Relaxed surfaces of HfBeSi (P63/mmc)

Miller indices refer to the conventional cell with roughly a = 3.7 Å, c = 7.1 Å. A slab's termination, or an adsorbate's site, needn't be the most stable one. Unless it was free, the lattice is the bulk crystal's, which may come from another functional.

A (10-12) slab (10 Be, 10 Hf and 10 Si atoms), relaxed in r2SCAN:
30
Lattice="3.6967 0 0 0 9.5594 0 0 0 25.3012" pbc="T T F"
Si 1.848 3.234 7.382
Be 0 8.207 7.494
Hf 1.848 0.44 8
Hf 0 5.132 8.032
Be 0 2.46 8.14
Si 1.848 7.234 8.066
Si 0 1.098 9.851
Be 1.848 5.897 9.852
Hf 0 7.907 10.241
Hf 1.848 3.14 10.268
Be 1.848 0.381 10.676
Si 0 5.167 10.685
Si 1.848 8.509 12.247
Be 0 3.742 12.28
Hf 0 0.982 12.651
Hf 1.848 5.762 12.651
Be 0 7.782 13.022
Si 1.848 3.015 13.054
Be 1.848 1.583 14.625
Si 0 6.357 14.616
Hf 1.848 8.383 15.033
Hf 0 3.617 15.06
Be 1.848 5.627 15.45
Si 0 0.866 15.45
Si 1.848 4.289 17.235
Be 0 9.064 17.161
Hf 1.848 1.524 17.301
Hf 0 6.391 17.269
Be 0 3.317 17.807
Si 1.848 8.29 17.919

A (11-24) slab (18 Be, 18 Hf and 18 Si atoms), relaxed in r2SCAN:
54
Lattice="6.4029 0 0 0 10.2493 0 0 0 25.2408" pbc="T T F"
Si 5.347 2.357 7.36
Si 1.056 7.482 7.36
Be 1.078 2.486 7.538
Be 5.325 7.611 7.538
Hf 6.401 4.837 7.659
Hf 0.002 9.962 7.659
Si 2.141 0.97 8.626
Si 4.262 6.095 8.626
Be 4.304 0.993 8.675
Be 2.099 6.118 8.675
Hf 3.238 3.528 8.803
Hf 3.165 8.653 8.803
Hf 0 2.248 10.08
Si 1.08 4.812 10.064
Be 5.33 4.842 10.074
Hf 0 7.372 10.08
Si 5.323 9.937 10.064
Be 1.073 9.967 10.074
Hf 3.193 0.931 11.313
Be 2.137 3.473 11.338
Si 4.271 3.481 11.335
Hf 3.21 6.056 11.313
Si 2.132 8.606 11.335
Be 4.266 8.598 11.338
Si 1.068 2.145 12.62
Be 5.336 2.145 12.62
Hf 0 4.707 12.62
Be 1.067 7.27 12.62
Si 5.335 7.27 12.62
Hf 0 9.832 12.62
Be 2.137 0.817 13.903
Si 4.271 0.809 13.906
Hf 3.193 3.359 13.928
Si 2.132 5.934 13.906
Be 4.266 5.941 13.903
Hf 3.21 8.483 13.928
Hf 0 2.042 15.161
Be 1.073 4.572 15.166
Si 5.323 4.602 15.177
Hf 0 7.167 15.161
Si 1.08 9.727 15.177
Be 5.33 9.697 15.166
Hf 3.238 0.762 16.438
Hf 3.165 5.887 16.438
Si 2.141 3.32 16.615
Be 4.304 3.297 16.566
Be 2.099 8.421 16.566
Si 4.262 8.444 16.615
Hf 0.002 4.578 17.582
Hf 6.401 9.702 17.582
Be 1.078 1.804 17.703
Be 5.325 6.929 17.703
Si 5.347 1.933 17.88
Si 1.056 7.057 17.88

A (20-23) slab (16 Be, 16 Hf and 16 Si atoms), relaxed in r2SCAN with the first 19 atoms held:
48
Lattice="3.6967 0 0 1.8484 17.1401 0 0 0 25.8275" pbc="T T F"
Hf 1.848 13.552 10.925
Si 3.697 15.62 11.036
Be 1.848 6.751 11.477
Hf 3.697 8.819 11.588
Be 1.848 10.887 11.698
Si 3.697 2.018 12.14
Hf 1.848 4.085 12.251
Si 3.697 6.153 12.361
Be 3.697 14.424 12.803
Hf 1.848 16.492 12.914
Be 1.848 1.42 13.024
Si 1.848 9.691 13.466
Hf 3.697 11.758 13.577
Si 1.848 13.826 13.687
Be 3.697 4.957 14.129
Hf 1.848 7.025 14.24
Be 3.697 9.093 14.35
Si 1.848 0.224 14.792
Hf 3.697 2.291 14.902
Be 1.848 0.929 7.448
Hf 3.697 2.681 7.788
Si 1.848 13.214 8.039
Si 3.697 0.084 8.174
Hf 3.697 15.169 8.431
Be 3.697 8.696 8.819
Be 3.697 12.557 8.894
Hf 1.848 10.548 9.054
Si 1.848 3.841 9.352
Si 1.848 7.845 9.52
Hf 3.697 5.81 9.749
Be 1.848 16.195 10.124
Hf 1.848 1.132 10.24
Be 3.697 3.197 10.356
Si 3.697 11.469 10.783
Si 1.848 4.365 15.053
Hf 3.697 14.74 15.429
Be 1.848 12.628 15.474
Be 1.848 16.715 15.701
Hf 1.848 10.096 16.1
Si 3.697 8.004 16.307
Si 3.697 12.133 16.572
Hf 3.697 5.272 16.79
Be 1.848 3.21 16.921
Be 1.848 7.13 17.01
Hf 1.848 0.533 17.418
Si 1.848 15.473 17.525
Si 3.697 2.52 17.77
Be 3.697 14.224 17.845

A (10-11) slab (20 Be, 20 Hf and 20 Si atoms), relaxed in r2SCAN:
60
Lattice="3.6967 0 0 0 15.5736 0 0 0 29.5917" pbc="T T F"
Be 1.848 1.242 7.664
Hf 0 3.024 7.706
Be 0 9.767 8.11
Si 0 0.507 8.505
Si 1.848 8.613 8.645
Si 1.848 4.483 9.032
Si 0 12.01 8.978
Hf 0 6.533 9.118
Hf 1.848 14.095 9.102
Be 0 3.989 10.136
Be 1.848 11.716 10.154
Hf 1.848 1.926 10.354
Hf 0 9.673 10.595
Be 0 15.413 10.606
Be 1.848 7.71 10.672
Si 1.848 15.005 11.611
Si 0 7.211 11.673
Hf 1.848 5.159 11.825
Hf 0 12.924 11.802
Si 0 3.108 12.091
Si 1.848 10.904 12.149
Be 1.848 2.659 13.07
Be 0 10.46 13.137
Hf 0 0.603 13.308
Hf 1.848 8.397 13.371
Be 1.848 14.112 13.549
Be 0 6.318 13.606
Si 0 13.667 14.512
Si 1.848 5.885 14.569
Hf 0 3.838 14.796
Hf 1.848 11.625 14.796
Si 1.848 1.791 15.023
Si 0 9.583 15.08
Be 0 1.358 15.985
Be 1.848 9.138 16.042
Hf 1.848 14.852 16.221
Hf 0 7.074 16.284
Be 1.848 5.018 16.521
Be 0 12.79 16.455
Si 1.848 12.346 17.443
Si 0 4.568 17.501
Hf 1.848 2.517 17.767
Hf 0 10.326 17.79
Si 0 0.465 17.919
Si 1.848 8.245 17.981
Be 1.848 15.54 18.92
Be 0 7.837 18.986
Hf 0 13.577 18.996
Hf 1.848 5.751 19.238
Be 1.848 11.533 19.438
Be 0 3.687 19.456
Hf 0 1.144 20.474
Hf 1.848 9.155 20.49
Si 1.848 3.193 20.56
Si 0 11.24 20.614
Si 1.848 14.637 20.947
Si 0 7.17 21.087
Be 0 13.483 21.482
Hf 0 4.652 21.885
Be 1.848 6.435 21.928
